Relaxed crystal structures

NbS2 (P63/mmc), no spin, relaxed in r2SCAN+D4:
{"group": "P6_3/mmc", "cell": {"a": 3.341, "c": 12.155}, "sites": [["Nb", "2b", 0, 0, 0.25], ["S", "4f", "1/3", "2/3", 0.1224]]}

NbS3 (P21/m), relaxed in rev-vdW-DF2:
{"group": "P2_1/m", "cell": {"a": 9.566, "b": 3.347, "c": 14.681, "beta": 107.81}, "sites": [["Nb", "2e", 0.0277, 0.25, 0.3813], ["Nb", "2e", 0.3366, 0.25, 0.0397], ["Nb", "2e", 0.3925, 0.25, 0.7044], ["S", "2e", 0.1273, 0.25, 0.5656], ["S", "2e", 0.4036, 0.25, 0.2242], ["S", "2e", 0.4606, 0.25, 0.9046], ["S", "2e", 0.5849, 0.25, 0.4153], ["S", "2e", 0.7742, 0.25, 0.2512], ["S", "2e", 0.7661, 0.25, 0.5982], ["S", "2e", 0.8296, 0.25, 0.0714], ["S", "2e", 0.8422, 0.25, 0.9312], ["S", "2e", 0.9299, 0.25, 0.7357]]}

HgAs2 (I4122), relaxed in r2SCAN+D4:
{"group": "I4_122", "cell": {"a": 7.988, "c": 4.795}, "sites": [["Hg", "4b", 0, 0, 0.5], ["As", "8f", 0.0624, 0.25, 0.125]]}
